Relaxed surfaces of Te4LaBi2I (P3m1)

Miller indices refer to the conventional cell with roughly a = 4.4 Å, c = 17.5 Å. A slab's termination, or an adsorbate's site, needn't be the most stable one. Unless it was free, the lattice is the bulk crystal's, which may come from another functional.

A (0001) slab (2 Bi, 1 I, 1 La and 4 Te atoms), relaxed in r2SCAN+rVV10 with the first 2 atoms held:
8
Lattice="4.4568 0 0 -2.2284 3.8597 0 0 0 30.1632" pbc="T T F"
Te 0 0 14.771
La 0 2.573 16.49
I 2.228 1.287 7.804
Bi 0 0 9.842
Te 0 2.573 11.498
Te 2.228 1.287 18.625
Bi 0 0 20.682
Te 0 2.573 22.33

A (11-20) slab (10 Bi, 5 I, 5 La and 20 Te atoms), relaxed in r2SCAN+rVV10:
40
Lattice="7.7194 0 0 0 17.6358 0 0 0 24.5536" pbc="T T F"
Te 3.748 0.732 7.159
La 6.495 1.802 7.691
Te 1.126 3.924 7.839
I 1.275 10.751 7.883
Te 6.396 7.519 7.965
Te 6.389 14.399 7.982
Bi 4.093 5.874 8.148
Bi 4.038 12.777 8.14
La 2.556 1.743 9.818
Te 7.618 0 9.862
Te 5.177 3.761 9.998
Bi 0.052 5.808 9.977
I 5.061 10.734 10.002
Bi 0.068 12.751 9.984
Te 2.555 7.539 10.066
Te 2.557 14.499 10.071
Te 3.725 0.128 12.277
La 6.465 1.553 12.277
Te 1.222 3.676 12.277
Bi 3.924 6.02 12.277
Te 6.336 7.618 12.277
I 1.32 10.648 12.277
Bi 3.885 12.907 12.277
Te 6.441 14.412 12.277
Te 2.555 7.539 14.488
Te 2.557 14.499 14.483
Te 5.177 3.761 14.555
Bi 0.052 5.808 14.577
I 5.061 10.734 14.551
Bi 0.068 12.751 14.57
Te 7.618 0 14.691
La 2.556 1.743 14.736
Bi 4.093 5.874 16.406
Bi 4.038 12.777 16.413
Te 6.396 7.519 16.589
Te 6.389 14.399 16.572
Te 1.126 3.924 16.715
I 1.275 10.751 16.671
La 6.495 1.802 16.862
Te 3.748 0.732 17.395

A (01-13) slab (8 Bi, 4 I, 4 La and 16 Te atoms), relaxed in r2SCAN+rVV10 with the first 8 atoms held:
32
Lattice="4.4568 0 0 -2.2284 21.0973 0 0 0 28.1927" pbc="T T F"
I 2.228 16.732 13.811
Bi 0 19.168 13.75
Te 0 0.157 13.92
Te 0 4.27 14.298
Te 0 8.885 14.345
Bi 2.228 11.34 14.273
La 2.228 6.413 14.429
Te 0 13.424 14.443
Te 2.227 21.013 7.279
La 2.227 1.851 7.817
Te -0.002 4.485 7.868
Te -0.002 8.965 8.063
Bi 2.225 6.792 8.205
I 0 14.656 10.524
Te 0.002 19.08 10.722
Bi 2.231 16.995 10.852
Te 2.226 1.955 10.952
Bi 0.001 9.334 11.006
La -0.002 4.058 11.148
Te 2.223 6.656 11.117
Te 2.228 11.356 11.088
Te 2.229 2.169 17.034
I -0.001 18.749 16.953
Bi 0.001 0.101 17.05
Te 2.227 11.076 17.446
Bi 0.001 13.723 17.393
Te 2.227 6.623 17.522
La -0.001 8.787 17.532
Te 2.229 15.635 17.468
Bi 2.228 2.434 20
Te 0 4.353 20.072
I 2.228 20.865 20.136

A (01-12) slab (8 Bi, 4 I, 4 La and 16 Te atoms), relaxed in r2SCAN+rVV10 with the first 14 atoms held:
32
Lattice="4.4568 0 0 0 19.2512 0 0 0 28.7215" pbc="T T F"
La 0 3.675 11.845
Te 2.228 6.126 12.176
Bi 0 8.558 12.516
Te 2.228 10.584 13.034
I 0 13.952 12.964
Bi 2.228 16.363 13.313
Te 0 18.391 13.83
Te 0 3.132 14.892
La 2.228 5.223 15.381
Te 0 7.674 15.712
Bi 2.228 10.106 16.052
I 2.228 15.499 16.5
Te 0 12.132 16.57
Bi 0 17.911 16.849
Te 0 0.05 7.425
La 2.228 1.899 8.232
Te 0 4.502 8.623
Bi 2.228 6.734 9.293
I 2.228 12.546 9.361
Te 0 8.885 9.557
Bi 0 14.752 10.093
Te 2.228 16.846 10.341
Te 2.228 1.601 11.345
Te 2.228 0.699 17.203
Te 2.228 4.91 18.439
La 0 7.048 18.869
Te 2.228 9.291 19.194
Bi 0 11.946 19.572
I 0 17.112 19.907
Te 2.228 13.787 20.04
Bi 2.228 0.48 20.188
Te 0 2.347 20.624
